Relaxed structures: I4/mmm In(110) on C2/m CoGe(110)

5 cells of In(110) on 2 of CoGe(110), with [001] along [001]; the film is strained by +4.9% and +0.5% in the plane and −4.2% along its normal. The learned potential PET-MAD placed the film on the substrate, for up to three pairs of terminations. DFT then relaxed up to 6 Å on each side of the interface, with the rest of the substrate held and the rest of the film rigid, and the same atoms of each slab alone.

The interface (32 Co, 32 Ge and 25 In atoms), relaxed in r2SCAN+rVV10:
89
Lattice="4.8611 0 0 -1.9212 11.9809 0 0 0 38.4" pbc="T T F"
Ge 0.254 2.849 7.184
Ge -0.707 8.839 7.184
Ge 2.249 0.929 7.735
Ge 1.288 6.919 7.735
Co 0.322 4.777 8.58
Co -0.638 10.767 8.58
Ge 2.736 4.607 8.734
Ge 1.776 10.598 8.734
Co 3.886 2.554 9.144
Co 2.925 8.544 9.144
Co 1.503 2.612 9.204
Co 0.542 8.602 9.204
Ge 0.287 0.626 9.898
Ge -0.674 6.616 9.898
Co 2.728 0.485 10.02
Co 1.768 6.475 10.02
Ge 0.249 3.845 10.742
Ge -0.711 9.835 10.742
Ge 2.681 2.434 11.236
Ge 1.72 8.424 11.236
Ge 2.664 5.694 12.139
Co 0.236 5.82 12.056
Ge 1.703 11.684 12.139
Co -0.725 11.811 12.056
Co 1.47 3.7 12.758
Co 3.901 3.7 12.758
Co 0.509 9.691 12.758
Co 2.94 9.691 12.758
Ge 0.273 1.709 13.406
Ge -0.687 7.699 13.406
Co 2.694 1.572 13.45
Co 1.733 7.562 13.45
Ge 0.273 5.03 14.274
Ge -0.687 11.021 14.274
Ge 2.667 3.515 14.766
Ge 1.706 9.506 14.766
Ge 3.626 0.849 15.632
Co 1.214 0.981 15.601
Ge 2.667 6.839 15.633
Co 0.255 6.97 15.604
Co 1.467 4.838 16.286
Co 3.896 4.851 16.282
Co 0.504 10.83 16.286
Co 2.935 10.842 16.278
Ge 0.268 2.848 16.921
Ge -0.692 8.836 16.919
Co 2.701 2.728 16.976
Co 1.741 8.72 16.977
Ge 1.227 0.157 17.811
Ge 0.271 6.142 17.816
Ge 2.66 4.678 18.297
Ge 1.705 10.68 18.286
Co 1.176 2.111 19.056
Co 0.216 8.096 19.053
Ge 3.599 1.924 19.159
Ge 2.642 7.909 19.157
Co 1.448 5.95 19.841
Co 3.882 5.963 19.807
Co 0.48 11.942 19.83
Co 2.918 11.962 19.803
Ge 0.238 3.984 20.242
Ge -0.721 9.974 20.235
Co 1.718 9.759 20.444
Co 2.68 3.768 20.472
In 1.336 1.592 21.611
In 0.374 7.545 21.617
In 2.627 5.732 22.205
In 1.632 11.731 22.183
In 2.878 8.945 22.776
In 3.796 3.016 22.857
In -1.208 11.955 24.294
In 0.572 9.564 24.37
In 1.429 3.51 24.603
In -0.531 6.119 24.628
In 1.575 1.235 26.821
In 4.107 3.631 26.821
In 1.779 6.027 26.821
In -0.55 8.423 26.821
In 1.982 10.82 26.821
In 4.007 1.229 29.057
In 1.678 3.626 29.057
In -0.651 6.022 29.057
In 1.882 8.418 29.057
In -0.447 10.814 29.057
In 1.576 1.233 31.294
In 4.109 3.63 31.294
In 1.78 6.026 31.294
In -0.549 8.422 31.294
In 1.984 10.818 31.294

The strained slab of I4/mmm In(110) alone (25 In atoms), relaxed in r2SCAN+rVV10:
25
Lattice="4.8611 0 0 -1.9212 11.9809 0 0 0 22.4" pbc="T T F"
In 1.576 1.184 6.724
In 4.109 3.581 6.724
In 1.78 5.977 6.724
In -0.549 8.373 6.724
In 1.984 10.769 6.724
In 4.007 1.184 8.964
In 1.678 3.581 8.964
In -0.65 5.977 8.964
In 1.882 8.373 8.964
In -0.447 10.769 8.964
In 1.576 1.184 11.203
In 4.109 3.581 11.203
In 1.78 5.977 11.203
In -0.549 8.373 11.203
In 1.984 10.769 11.203
In 4.008 1.179 13.439
In 1.679 3.575 13.439
In -0.649 5.971 13.439
In 1.883 8.368 13.439
In -0.446 10.764 13.439
In 1.578 1.183 15.676
In 4.11 3.579 15.676
In 1.781 5.976 15.676
In -0.547 8.372 15.676
In 1.985 10.768 15.676

The interface (32 Co, 32 Ge and 25 In atoms), relaxed in r2SCAN+rVV10:
89
Lattice="4.8611 0 0 -1.9212 11.9809 0 0 0 38.4" pbc="T T F"
Ge 2.025 0.864 7.173
Ge 1.065 6.854 7.173
Ge 2.731 4.572 8.045
Co 0.281 4.76 8.033
Ge 1.77 10.562 8.045
Co -0.68 10.751 8.033
Co 1.481 2.63 8.534
Co 0.521 8.621 8.534
Co 3.9 2.598 8.592
Co 2.939 8.588 8.592
Ge 0.249 0.649 9.271
Ge -0.712 6.639 9.271
Co 2.714 0.456 9.401
Co 1.753 6.446 9.401
Ge 0.253 3.847 10.136
Ge -0.707 9.837 10.136
Ge 2.668 2.448 10.564
Ge 1.707 8.439 10.564
Co 0.234 5.829 11.426
Co -0.727 11.819 11.426
Ge 2.664 5.693 11.509
Ge 1.704 11.683 11.509
Co 1.464 3.696 12.125
Co 3.894 3.706 12.143
Co 0.503 9.686 12.125
Co 2.934 9.697 12.143
Co 2.694 1.572 12.807
Ge 0.273 1.709 12.762
Co 1.733 7.562 12.807
Ge -0.687 7.699 12.762
Ge 0.273 5.03 13.63
Ge -0.687 11.021 13.63
Ge 2.667 3.515 14.122
Ge 1.706 9.506 14.122
Co 1.206 0.984 14.945
Co 0.246 6.974 14.945
Ge 3.627 0.847 14.99
Ge 2.667 6.837 14.99
Co 1.469 4.843 15.64
Co 3.892 4.839 15.636
Co 0.513 10.843 15.641
Co 2.943 10.835 15.63
Ge -0.685 8.843 16.241
Co 2.688 2.729 16.336
Ge 0.266 2.849 16.255
Co 1.741 8.727 16.323
Ge 1.214 0.148 17.174
Ge 0.247 6.106 17.172
Ge 1.728 10.688 17.642
Ge 2.657 4.669 17.668
Co 1.164 2.098 18.413
Ge 2.639 7.894 18.436
Co 0.217 8.066 18.365
Ge 3.602 1.93 18.47
Co 1.429 5.958 19.207
Co 3.866 5.983 19.192
Co 0.497 11.955 19.191
Co 2.916 11.978 19.207
Ge -0.719 9.973 19.503
Ge 0.219 3.986 19.603
Co 1.712 9.695 19.794
Co 2.646 3.73 19.874
Ge 1.499 1.58 20.663
Ge 0.435 7.587 20.665
In 2.575 5.806 21.527
In 1.434 11.509 21.598
In 3.059 8.867 21.968
In 3.72 3.05 22.14
In 0.556 0.833 23.23
In 1.235 4.157 23.972
In -0.27 10.247 24.202
In 3.857 6.057 24.287
In 1.623 8.034 24.365
In 2.93 1.799 24.825
In 0.357 1.994 26.844
In 2.889 4.39 26.844
In 0.56 6.786 26.844
In 3.093 9.182 26.844
In 0.764 11.578 26.844
In 2.788 1.988 29.08
In 0.46 4.384 29.08
In 2.992 6.781 29.08
In 0.663 9.177 29.08
In -1.665 11.573 29.08
In 0.358 1.992 31.317
In 2.89 4.388 31.317
In 0.562 6.785 31.317
In 3.094 9.181 31.317
In 0.765 11.577 31.317

The interface (32 Co, 32 Ge and 25 In atoms), relaxed in r2SCAN+rVV10:
89
Lattice="4.8611 0 0 -1.9212 11.9809 0 0 0 38.4" pbc="T T F"
Ge 2.681 3.322 7.279
Ge 1.72 9.312 7.279
Co 0.268 3.506 7.387
Co -0.693 9.496 7.387
Co 1.468 1.375 7.917
Co 3.87 1.403 7.949
Co 0.507 7.365 7.917
Co 2.909 7.394 7.949
Ge -0.715 5.422 8.363
Ge -1.675 11.413 8.363
Co 1.742 5.214 8.524
Co 0.781 11.204 8.524
Ge 0.258 2.641 9.447
Ge -0.703 8.632 9.447
Ge 2.636 1.198 9.883
Ge 1.676 7.188 9.883
Ge 2.675 4.554 10.703
Co 0.24 4.694 10.698
Ge 1.714 10.544 10.703
Co -0.721 10.684 10.698
Co 1.476 2.567 11.413
Co 3.894 2.557 11.422
Co 2.933 8.548 11.422
Co 0.515 8.558 11.413
Ge 0.271 0.561 12.047
Ge -0.69 6.552 12.047
Co 2.694 0.427 12.088
Co 1.733 6.417 12.088
Ge 0.273 3.885 12.911
Ge -0.687 9.876 12.911
Ge 2.667 2.37 13.404
Ge 1.706 8.361 13.404
Co 0.246 5.829 14.227
Co -0.715 11.819 14.227
Ge 2.667 5.692 14.271
Ge 1.706 11.682 14.271
Co 1.47 3.7 14.919
Co 3.901 3.7 14.919
Co 0.509 9.691 14.919
Co 2.94 9.691 14.919
Ge 0.271 1.704 15.544
Ge -0.685 7.696 15.537
Co 2.692 1.587 15.617
Co 1.735 7.582 15.609
Ge -0.701 10.993 16.444
Ge 0.255 4.966 16.454
Ge 1.729 9.547 16.928
Ge 2.648 3.519 16.957
Co 1.166 0.956 17.712
Ge 2.632 6.76 17.713
Co 0.212 6.922 17.684
Ge 3.604 0.813 17.76
Co 1.43 4.81 18.494
Co 3.867 4.839 18.486
Co 0.5 10.813 18.458
Co 2.938 10.836 18.509
Ge -0.732 8.816 18.83
Ge 0.192 2.828 18.931
Co 1.712 8.593 19.102
Co 2.621 2.629 19.201
Ge 1.542 0.405 19.956
Ge 0.457 6.434 19.962
Ge 2.679 4.67 20.525
Ge 1.638 10.532 20.477
In 2.833 7.586 21.404
In 2.923 2.146 21.852
In 0.256 4.888 22.326
In -1.684 11.9 22.346
In 0.224 9.337 22.519
In 0.334 2.422 24.279
In 2.611 0.08 24.401
In 2.741 4.736 24.362
In 0.428 7.044 24.477
In 2.727 9.505 24.491
In 0.043 0.006 26.665
In 2.576 2.402 26.665
In 0.247 4.799 26.665
In 2.78 7.195 26.665
In 0.451 9.591 26.665
In 2.475 0.001 28.901
In 0.146 2.397 28.901
In 2.679 4.793 28.901
In 0.35 7.189 28.901
In 2.882 9.586 28.901
In 0.045 0.005 31.138
In 2.577 2.401 31.138
In 0.248 4.797 31.138
In 2.781 7.194 31.138
In 0.452 9.59 31.138

The slab of C2/m CoGe(110) alone (32 Co and 32 Ge atoms), relaxed in r2SCAN+rVV10:
64
Lattice="4.8611 0 0 -1.9212 11.9809 0 0 0 26.88" pbc="T T F"
Ge 2.681 3.322 6.835
Ge 1.72 9.312 6.835
Co 0.268 3.506 6.942
Co -0.693 9.496 6.942
Co 1.468 1.375 7.473
Co 3.87 1.403 7.505
Co 0.507 7.365 7.473
Co 2.909 7.394 7.505
Ge -0.715 5.422 7.918
Ge -1.675 11.413 7.918
Co 1.742 5.214 8.079
Co 0.781 11.204 8.079
Ge 0.258 2.641 9.002
Ge -0.703 8.632 9.002
Ge 2.636 1.198 9.438
Ge 1.676 7.188 9.438
Ge 2.675 4.554 10.259
Co 0.24 4.694 10.254
Ge 1.714 10.544 10.259
Co -0.721 10.684 10.254
Co 1.476 2.567 10.969
Co 3.894 2.557 10.977
Co 2.933 8.548 10.977
Co 0.515 8.558 10.969
Co 2.694 0.427 11.644
Ge 0.271 0.561 11.603
Co 1.733 6.417 11.644
Ge -0.69 6.552 11.603
Ge 0.273 3.885 12.467
Ge -0.687 9.876 12.467
Ge 2.667 2.37 12.959
Ge 1.706 8.361 12.959
Ge 2.667 5.692 13.827
Co 0.246 5.829 13.782
Ge 1.706 11.682 13.827
Co -0.715 11.819 13.782
Co 1.47 3.7 14.474
Co 3.901 3.7 14.474
Co 0.509 9.691 14.474
Co 2.94 9.691 14.474
Ge 0.275 1.706 15.086
Ge -0.686 7.696 15.086
Co 2.702 1.59 15.174
Co 1.741 7.58 15.174
Ge 0.252 4.969 15.997
Ge -0.708 10.96 15.997
Ge 2.684 3.545 16.502
Ge 1.724 9.535 16.502
Co 1.162 0.916 17.228
Co 0.201 6.907 17.228
Ge 3.598 0.781 17.324
Ge 2.638 6.771 17.324
Co 1.415 4.776 18.031
Co 0.455 10.766 18.031
Co 3.889 4.852 18.092
Co 2.928 10.842 18.092
Ge 0.182 2.788 18.509
Ge -0.778 8.778 18.509
Co 2.6 2.636 18.677
Co 1.64 8.626 18.677
Ge 1.68 0.47 19.5
Ge 0.72 6.461 19.5
Ge 2.686 4.59 20.058
Ge 1.725 10.581 20.058
